Relaxed point defects in SrLu2S4 (Pnma)

Each is one defect in a periodic cell, named by the atoms that it adds and removes. Nearby atoms may have rearranged, and its site needn't be the most stable one. Unless it was free, the lattice is the bulk crystal's, which may come from another functional.

Lu in place of one Sr atom (Lu25S48Sr11, charge +1), relaxed in r2SCAN+rVV10:
84
Lattice="0 -11.6749 0 -11.8559 0 0 0 0 -14.0446" pbc="T T T"
S -4.403 -10.702 -13.687
S -4.409 -6.82 -13.683
S -4.408 -2.909 -13.683
S -1.058 -10.701 -12.978
S -1.05 -6.817 -13.001
S -1.051 -2.91 -13.001
Lu -6.892 -10.701 -12.667
Lu -6.904 -6.814 -12.669
Lu -6.903 -2.913 -12.668
Lu -11.114 -8.757 -12.504
Lu -11.115 -4.863 -12.509
Lu -11.115 -0.969 -12.505
Sr -3.081 -4.866 -11.755
S -9.417 -10.702 -11.708
Sr -3.088 -8.756 -11.747
S -9.422 -6.811 -11.702
S -9.422 -2.916 -11.702
Sr -3.088 -0.975 -11.747
S -6.235 -8.756 -11.025
S -6.241 -4.863 -11.027
S -6.235 -0.97 -11.024
S -0.326 -8.754 -10.053
S -0.333 -4.865 -10.056
S -0.327 -0.974 -10.054
S -3.485 -10.701 -9.401
S -3.495 -6.813 -9.383
S -3.497 -2.916 -9.384
Sr -9.009 -8.761 -9.344
Sr -9.013 -4.864 -9.336
Sr -9.008 -0.967 -9.343
Lu -5.171 -8.768 -8.58
Lu -5.187 -4.865 -8.58
Lu -5.169 -0.959 -8.579
Lu -0.978 -10.701 -8.421
Lu -0.99 -6.815 -8.419
Lu -0.992 -2.914 -8.42
S -6.968 -10.701 -8.097
S -6.966 -6.83 -8.09
S -6.965 -2.895 -8.089
S -10.349 -10.702 -7.42
S -10.367 -6.832 -7.422
S -10.369 -2.897 -7.422
S -1.565 -8.84 -6.555
S -1.512 -4.865 -6.645
S -1.565 -0.887 -6.554
S -4.894 -4.865 -5.955
S -4.81 -8.824 -5.926
S -4.808 -0.904 -5.924
Lu -10.884 -8.764 -5.634
Lu -10.878 -4.865 -5.648
Lu -10.883 -0.964 -5.634
Lu -6.673 -10.7 -5.477
Lu -6.67 -6.822 -5.467
Lu -6.669 -2.907 -5.466
Lu -2.82 -10.703 -4.724
Sr -2.859 -6.793 -4.749
S -8.356 -4.864 -4.689
Sr -2.858 -2.937 -4.749
S -8.368 -8.775 -4.648
S -8.367 -0.952 -4.648
S -11.741 -10.702 -4.058
S -11.544 -6.809 -4.012
S -11.545 -2.921 -4.013
S -5.446 -10.704 -3.124
S -5.617 -6.812 -3.047
S -5.615 -2.919 -3.047
S -2.465 -8.828 -2.551
S -2.467 -0.902 -2.553
S -2.452 -4.865 -2.387
Sr -8.795 -10.7 -2.288
Sr -8.785 -6.805 -2.315
Sr -8.784 -2.921 -2.316
Lu -0.788 -10.705 -1.56
Lu -0.768 -6.816 -1.594
Lu -0.767 -2.919 -1.594
Lu -4.95 -8.758 -1.418
Lu -4.963 -4.865 -1.403
Lu -4.951 -0.972 -1.416
S -10.844 -8.77 -1.108
S -10.842 -4.866 -1.105
S -10.843 -0.962 -1.109
S -7.432 -8.768 -0.429
S -7.445 -4.863 -0.405
S -7.433 -0.959 -0.429

Sr in place of one Lu atom (Lu47S96Sr25, charge -1), relaxed in r2SCAN+rVV10:
168
Lattice="-11.8559 -11.6749 0 11.8559 -11.6749 0 0 -11.6749 14.0446" pbc="T T T"
S -4.415 -18.487 0.412
S -4.406 -14.601 0.389
S 7.442 -14.591 0.411
S -4.404 -10.701 0.393
S 7.445 -10.702 0.432
S -4.405 -6.802 0.389
S -1.04 -22.377 1.088
S -1.042 -18.492 1.097
S -1.04 -14.597 1.101
S -1.035 -10.702 1.097
S -1.039 -6.806 1.103
S -1.041 -2.912 1.099
Lu 4.966 -18.479 1.391
Lu -6.891 -14.6 1.392
Lu 4.965 -14.591 1.411
Lu -6.878 -10.703 1.412
Lu 4.959 -10.704 1.41
Lu 4.964 -6.815 1.413
Lu 0.756 -20.436 1.555
Lu 0.754 -16.545 1.563
Lu 0.76 -12.651 1.558
Lu -11.099 -12.645 1.556
Lu 0.76 -8.755 1.559
Lu 0.756 -4.86 1.565
Sr -3.072 -20.433 2.322
Sr -3.076 -16.542 2.312
Sr 8.78 -16.535 2.313
Sr -3.07 -12.651 2.306
Sr 8.784 -12.644 2.321
Sr -3.069 -8.752 2.307
S 2.45 -22.377 2.36
S 2.444 -18.487 2.368
S -9.412 -14.591 2.37
S 2.443 -14.598 2.376
S 2.441 -10.703 2.38
S 2.442 -6.807 2.377
S -6.232 -16.539 3.047
S 5.624 -16.539 3.046
S -6.183 -12.679 2.996
S -6.183 -8.724 2.995
S 5.627 -12.647 3.055
S 5.627 -8.759 3.056
S -0.287 -24.316 4.008
S -0.286 -20.436 4.007
S -0.298 -16.541 4.001
S -0.291 -12.648 3.998
S -0.29 -8.755 3.999
S -0.298 -4.861 4.002
S 8.377 -18.472 4.649
S -3.478 -14.605 4.648
Sr 2.86 -24.325 4.718
S -3.47 -22.375 4.686
Sr 2.86 -20.427 4.717
S -3.487 -18.484 4.671
Sr -9 -16.537 4.736
Sr 2.855 -16.541 4.735
S 8.368 -14.592 4.671
Sr 2.859 -12.648 4.732
S -3.46 -10.702 4.656
Sr 2.859 -8.755 4.733
Lu -5.165 -20.428 5.494
Lu 6.692 -20.426 5.468
Lu -5.174 -16.531 5.491
Lu 6.68 -16.544 5.491
Lu -5.163 -12.651 5.468
Lu 6.69 -12.645 5.493
Lu -0.968 -26.268 5.641
Lu -0.967 -18.484 5.64
Lu -0.971 -14.588 5.638
Lu -0.96 -10.702 5.641
Lu -0.971 -6.815 5.639
Lu -0.943 -22.376 5.659
S 4.916 -22.376 5.662
S 4.876 -18.48 5.948
S -6.98 -14.597 5.948
S -6.968 -18.488 5.952
S 4.887 -14.588 5.953
S 4.892 -10.7 5.954
S 1.504 -26.272 6.646
S -10.343 -18.488 6.641
S 1.505 -18.481 6.647
S 1.513 -14.591 6.641
S 1.527 -10.702 6.643
S 1.56 -22.376 6.694
S -1.51 -24.323 7.425
S -1.509 -20.429 7.425
S -1.511 -16.534 7.418
S 10.344 -16.544 7.418
S -1.494 -12.641 7.424
S -1.494 -8.762 7.423
S -4.881 -24.317 8.12
S -4.88 -20.436 8.12
S 7.013 -20.325 8.063
S -4.888 -16.564 8.117
S 6.967 -16.513 8.117
S -4.843 -12.752 8.063
Lu 0.972 -28.223 8.431
Lu 0.973 -16.531 8.432
Lu 0.974 -12.644 8.43
Lu 0.974 -8.761 8.429
Lu 0.967 -24.349 8.464
Sr 4.966 -22.376 8.465
Lu 0.969 -20.405 8.465
Lu -6.68 -22.377 8.584
Lu -6.683 -18.492 8.584
Lu 5.173 -18.476 8.595
Lu -6.682 -14.602 8.595
Lu 5.171 -14.586 8.585
Sr -2.856 -26.272 9.339
Sr -2.85 -22.376 9.338
Sr -2.855 -18.48 9.339
Sr 8.999 -18.483 9.325
Sr -2.856 -14.594 9.325
Sr -2.955 -10.701 9.312
S -8.365 -20.44 9.402
S -8.372 -16.575 9.405
S 3.483 -16.503 9.407
S 3.49 -12.638 9.403
S 3.384 -24.504 9.515
S 3.385 -20.248 9.517
S 0.3 -30.168 10.069
S 0.238 -26.304 10.068
S 0.29 -22.377 10.073
S 0.239 -18.449 10.069
S 0.301 -14.586 10.071
S 0.306 -10.702 10.067
S -5.623 -26.268 11.026
S 6.24 -26.271 11.031
S -5.62 -22.376 11.022
S -5.623 -18.485 11.025
S 6.238 -18.482 11.032
S 6.245 -22.376 11.066
S -2.443 -28.224 11.7
S -2.441 -24.32 11.695
Sr 3.093 -22.377 11.744
S -2.44 -20.432 11.695
S 9.414 -20.431 11.689
S -2.443 -16.528 11.7
S -2.441 -12.647 11.688
Sr 3.055 -26.302 11.792
Sr -8.783 -22.376 11.757
Sr -8.785 -18.493 11.752
Sr 3.055 -18.45 11.794
Sr 3.071 -14.585 11.754
Lu -0.761 -30.17 12.509
Lu -0.77 -26.273 12.516
Lu -0.75 -22.376 12.513
Lu 11.09 -22.376 12.493
Lu -0.771 -18.479 12.517
Lu -0.761 -14.582 12.512
Lu -4.956 -28.223 12.661
Lu -4.957 -24.323 12.661
Lu 6.895 -24.305 12.659
Lu -4.956 -20.428 12.66
Lu 6.893 -20.447 12.661
Lu -4.955 -16.53 12.66
S 1.041 -32.11 12.974
S 1.031 -28.225 12.981
S 1.036 -24.328 12.975
S 1.036 -20.424 12.976
S 1.031 -16.527 12.983
S 1.041 -12.643 12.975
S 4.419 -28.215 13.667
S -7.437 -24.32 13.658
S 4.412 -24.326 13.681
S -7.437 -20.434 13.658
S 4.411 -20.428 13.682
S 4.419 -16.539 13.669
